Relaxed structures: Fm-3m NbN(100) on I4/mmm Pr2O2Te(101)

11 cells of NbN(100) on 4 of Pr2O2Te(101), with [013] along [1-1-1]; the film is strained by +3.4% and +0.6% in the plane and −0.4% along its normal. The learned potential PET-MAD placed the film on the substrate, for up to three pairs of terminations. DFT then relaxed up to 6 Å on each side of the interface, with the rest of the substrate held and the rest of the film rigid, and the same atoms of each slab alone.

The interface (66 N, 66 Nb, 40 O, 40 Pr and 20 Te atoms), relaxed in r2SCAN+rVV10:
232
Lattice="2.0392 6.7977 0 -14.2744 6.7977 0 0 0 44.8" pbc="T T F"
Pr 0 0.41 6.749
Pr -10.196 7.208 6.749
Pr -6.118 7.208 6.749
Pr -2.039 7.208 6.749
O -2.039 1.417 6.887
O -12.235 8.215 6.887
O -8.157 8.215 6.887
O -4.078 8.215 6.887
Te -8.156 4.768 7.817
Te -4.078 4.768 7.817
Te 0.001 4.768 7.817
Te -10.195 11.565 7.817
O 0.001 1.121 8.86
O -10.195 7.918 8.86
O -6.117 7.918 8.86
O -2.039 7.918 8.86
Pr -2.039 2.297 9.122
Pr -12.235 9.095 9.122
Pr -8.157 9.095 9.122
Pr -4.078 9.095 9.122
Pr -10.196 6.18 10.499
Pr -6.118 6.18 10.499
Pr -2.039 6.18 10.499
Pr -12.235 12.978 10.499
O -12.235 7.368 10.803
O -8.157 7.368 10.803
O -4.078 7.368 10.803
O 0 7.368 10.803
Te -4.078 3.67 11.799
Te 0 3.67 11.799
Te -10.196 10.468 11.799
Te -6.118 10.468 11.799
O -10.196 6.763 12.772
O -6.118 6.763 12.772
O -2.039 6.763 12.772
O -12.235 13.561 12.772
Pr -2.039 1.093 13.126
Pr -12.235 7.89 13.126
Pr -8.157 7.89 13.126
Pr -4.078 7.89 13.126
Pr -10.196 5.025 14.363
Pr -6.118 5.025 14.363
Pr -2.039 5.025 14.363
Pr -12.235 11.822 14.363
O -12.235 6.152 14.717
O -8.157 6.152 14.717
O -4.078 6.152 14.717
O 0 6.152 14.717
Te -4.078 2.447 15.69
Te 0 2.447 15.69
Te -10.196 9.245 15.69
Te -6.118 9.245 15.69
O -10.196 5.54 16.662
O -6.118 5.54 16.662
O -2.039 5.54 16.662
O -12.235 12.338 16.662
Pr -12.235 6.667 17.017
Pr -8.157 6.667 17.017
Pr -4.078 6.667 17.017
Pr 0 6.667 17.017
Pr -6.118 3.801 18.253
Pr -2.039 3.801 18.253
Pr -12.235 10.599 18.253
Pr -8.157 10.599 18.253
O -8.157 4.928 18.608
O -4.078 4.928 18.608
O 0 4.928 18.608
O -10.196 11.726 18.608
Te 0 1.224 19.58
Te -10.196 8.021 19.58
Te -6.118 8.021 19.58
Te -2.039 8.021 19.58
O -12.245 11.099 20.543
O -6.116 4.339 20.591
O -2.017 4.377 20.578
O -8.163 11.077 20.565
Pr -4.088 5.556 20.818
Pr -8.17 5.46 20.875
Pr 0.031 5.525 20.858
Pr -10.202 12.24 20.866
Pr -12.268 9.341 22.189
Pr -8.186 9.39 22.265
Pr -2.005 2.787 22.352
Pr -4.024 9.558 22.436
O -10.251 10.457 22.428
O 0.07 3.806 22.503
O -4.015 3.907 22.475
O -6.169 10.554 22.535
Te 0.003 0.168 23.383
Te -6.183 7.056 23.447
Te -10.292 6.834 23.46
Te -1.911 7.262 23.666
Pr -4 5.027 24.491
O -6.023 3.701 24.63
Pr -8.264 4.673 24.627
Pr 0.188 4.72 24.634
Pr -10.321 11.312 24.568
O -1.944 3.896 24.715
O -12.201 9.86 24.695
O -8.355 10.049 24.733
N -6.854 8.449 26.742
N 0.264 3.514 26.829
N -13.111 7.369 26.76
N -10.014 8.033 26.752
Nb -12.247 9.219 26.757
Nb -8.616 9.529 26.82
N -6.544 5.258 26.922
N -3.474 5.69 26.869
N -0.076 6.415 26.867
N -3.856 8.657 26.869
N -2.908 2.551 26.971
Nb -1.76 4.328 26.995
N -9.484 4.796 26.971
Nb -1.983 7.489 27.007
N -10.661 11.047 26.979
Nb -0.857 1.584 27.061
Nb -4.888 3.724 27.065
Nb -11.074 6.262 27.056
Nb -8.182 6.755 27.13
Nb -5.263 7.1 27.072
Nb -12.311 12.515 27.142
Nb -5.455 10.082 27.16
Nb 0.353 3.208 28.994
Nb -3.152 5.888 29.01
Nb -0.353 6.391 29.012
Nb -10.097 7.79 28.985
Nb -7.075 8.367 29.014
N -11.915 9.057 28.996
N -8.873 9.686 29.014
N -1.096 1.448 29.149
Nb -2.748 2.89 29.11
Nb -9.705 4.769 29.112
N -5.125 7.106 29.121
Nb -13.329 7.289 29.101
Nb -3.866 9.034 29.055
Nb -10.757 10.954 29.107
N -12.703 11.995 29.123
N -4.518 4.085 29.168
N -1.378 4.553 29.177
Nb -6.424 5.14 29.166
N -11.519 6.013 29.161
N -8.241 6.46 29.201
N -2.035 7.837 29.155
N -5.86 10.219 29.199
N 0.315 3.483 31.218
N -3.507 5.829 31.234
N -10.144 8.01 31.21
N -3.686 8.875 31.234
Nb -0.761 1.616 31.291
N -2.778 2.776 31.337
Nb -4.778 3.972 31.329
N -9.42 4.642 31.285
N -6.508 5.39 31.326
N 0.008 6.517 31.269
Nb -8.522 6.568 31.335
N -13.241 7.162 31.282
Nb -1.99 7.444 31.321
N -7.055 8.408 31.251
Nb -11.955 9.233 31.292
Nb -8.777 9.787 31.304
Nb -5.532 10.156 31.346
N -10.518 11.019 31.295
Nb -12.495 11.904 31.282
Nb -1.535 4.798 31.361
Nb -11.184 6.057 31.364
Nb -5.175 7.305 31.366
N -0.921 1.551 33.461
Nb -2.775 2.787 33.461
Nb 0.376 3.405 33.461
N -4.629 4.023 33.461
Nb -9.634 4.641 33.461
N -1.477 4.641 33.461
Nb -6.483 5.259 33.461
N -11.488 5.877 33.461
Nb -3.331 5.877 33.461
N -8.337 6.495 33.461
Nb -0.18 6.495 33.461
Nb -13.342 7.113 33.461
N -5.185 7.113 33.461
Nb -10.19 7.731 33.461
N -2.034 7.731 33.461
Nb -7.039 8.349 33.461
N -12.044 8.967 33.461
Nb -3.887 8.967 33.461
N -8.893 9.585 33.461
N -5.741 10.203 33.461
Nb -10.747 10.821 33.461
N -12.6 12.057 33.461
N -2.767 2.796 35.615
N 0.384 3.414 35.615
N -9.627 4.65 35.615
N -6.475 5.268 35.615
N -3.324 5.886 35.615
N -0.172 6.504 35.615
N -13.334 7.122 35.615
N -10.183 7.739 35.615
N -7.031 8.357 35.615
N -3.88 8.975 35.615
N -10.739 10.829 35.615
Nb -0.914 1.557 35.777
Nb -4.622 4.029 35.777
Nb -1.47 4.647 35.777
Nb -11.481 5.883 35.777
Nb -8.33 6.501 35.777
Nb -5.178 7.119 35.777
Nb -2.026 7.737 35.777
Nb -12.037 8.973 35.777
Nb -8.886 9.591 35.777
Nb -5.734 10.209 35.777
Nb -12.593 12.063 35.777
Nb -2.771 2.789 37.696
Nb 0.38 3.407 37.696
Nb -9.63 4.643 37.696
Nb -6.479 5.261 37.696
Nb -3.327 5.879 37.696
Nb -0.176 6.497 37.696
Nb -13.338 7.114 37.696
Nb -10.186 7.732 37.696
Nb -7.035 8.351 37.696
Nb -3.883 8.969 37.696
Nb -10.742 10.822 37.696
N -0.913 1.555 37.961
N -4.62 4.027 37.961
N -1.469 4.645 37.961
N -11.48 5.881 37.961
N -8.328 6.499 37.961
N -5.177 7.117 37.961
N -2.025 7.735 37.961
N -12.036 8.971 37.961
N -8.884 9.589 37.961
N -5.733 10.207 37.961
N -12.592 12.061 37.961

The strained slab of Fm-3m NbN(100) alone (66 N and 66 Nb atoms), relaxed in r2SCAN+rVV10:
132
Lattice="2.0392 6.7977 0 -14.2744 6.7977 0 0 0 25.6" pbc="T T F"
N -7.012 8.434 7.115
N 0.494 3.452 7.2
N -9.514 4.705 7.216
N -6.396 5.26 7.198
N -0.026 6.493 7.241
N -13.198 7.145 7.218
N -3.842 8.882 7.211
N -10.699 10.742 7.178
N -2.708 2.782 7.288
N -3.259 5.825 7.393
N -10.118 7.712 7.399
Nb -0.805 1.612 7.527
Nb -4.652 3.923 7.515
Nb -1.294 4.646 7.528
Nb -11.424 5.748 7.528
Nb -8.17 6.594 7.505
Nb -5.245 7.176 7.49
Nb -1.862 7.655 7.527
Nb -12.099 8.973 7.517
Nb -8.781 9.695 7.499
Nb -5.698 10.211 7.487
Nb -12.358 12.14 7.519
Nb -7.069 8.223 9.42
Nb -3.821 9.141 9.431
Nb -2.819 2.634 9.498
Nb 0.374 3.21 9.483
Nb -6.395 5.09 9.488
Nb -3.11 5.9 9.535
Nb -0.312 6.382 9.468
N -5.087 7.108 9.515
Nb -13.347 7.203 9.541
Nb -9.955 7.683 9.535
N -11.86 8.995 9.549
N -5.826 10.123 9.545
Nb -10.644 10.923 9.47
Nb -7.667 11.335 9.467
N -12.63 12.013 9.543
N -1.043 1.404 9.59
N -4.432 4.078 9.597
N -1.477 4.421 9.595
N -11.42 5.999 9.585
N -8.267 6.267 9.556
N -2.123 7.768 9.627
N -8.898 9.543 9.586
N -3.701 8.832 11.626
N 0.326 3.466 11.669
N -6.45 5.347 11.697
N -3.449 5.774 11.715
Nb -8.375 6.542 11.75
N 0.056 6.474 11.681
N -13.231 7.103 11.719
N -10.277 7.803 11.707
N -6.9 8.317 11.65
N -10.463 10.839 11.687
N -7.494 11.325 11.707
Nb -0.76 1.567 11.753
N -2.751 2.714 11.75
Nb -4.777 3.904 11.765
Nb -1.451 4.818 11.766
Nb -11.253 5.901 11.771
Nb -5.077 7.252 11.781
Nb -1.901 7.469 11.798
Nb -11.986 9.224 11.792
Nb -8.773 9.347 11.795
Nb -5.511 10.176 11.764
Nb -12.43 11.911 11.752
N -0.93 1.492 13.895
Nb -2.784 2.728 13.895
Nb 0.368 3.346 13.895
N -4.638 3.964 13.895
N -1.486 4.582 13.895
Nb -6.492 5.2 13.895
N -11.497 5.818 13.895
Nb -3.34 5.818 13.895
N -8.345 6.436 13.895
Nb -0.188 6.436 13.895
Nb -13.351 7.054 13.895
N -5.194 7.054 13.895
Nb -10.199 7.672 13.895
N -2.042 7.672 13.895
Nb -7.048 8.29 13.895
N -12.053 8.908 13.895
Nb -3.896 8.908 13.895
N -8.901 9.526 13.895
N -5.75 10.144 13.895
Nb -10.755 10.762 13.895
Nb -7.604 11.38 13.895
N -12.609 11.998 13.895
N -2.776 2.737 16.049
N 0.375 3.355 16.049
N -9.635 4.591 16.049
N -6.484 5.209 16.049
N -3.332 5.827 16.049
N -0.181 6.445 16.049
N -13.343 7.062 16.049
N -10.191 7.68 16.049
N -7.04 8.298 16.049
N -3.889 8.916 16.049
N -10.748 10.77 16.049
Nb -0.923 1.498 16.211
Nb -4.631 3.97 16.211
Nb -1.479 4.588 16.211
Nb -11.49 5.824 16.211
Nb -8.338 6.442 16.211
Nb -5.187 7.06 16.211
Nb -2.035 7.678 16.211
Nb -12.046 8.914 16.211
Nb -8.895 9.532 16.211
Nb -5.743 10.15 16.211
Nb -12.602 12.004 16.211
Nb -2.78 2.73 18.129
Nb 0.372 3.348 18.129
Nb -6.488 5.202 18.129
Nb -3.336 5.82 18.129
Nb -0.184 6.438 18.129
Nb -13.347 7.056 18.129
Nb -10.195 7.673 18.129
Nb -7.044 8.291 18.129
Nb -3.892 8.909 18.129
Nb -10.751 10.763 18.129
Nb -7.6 11.381 18.129
N -0.922 1.496 18.395
N -4.629 3.968 18.395
N -1.478 4.586 18.395
N -11.488 5.822 18.395
N -8.337 6.44 18.395
N -5.185 7.058 18.395
N -2.034 7.676 18.395
N -12.044 8.912 18.395
N -8.893 9.53 18.395
N -5.742 10.148 18.395
N -12.601 12.002 18.395
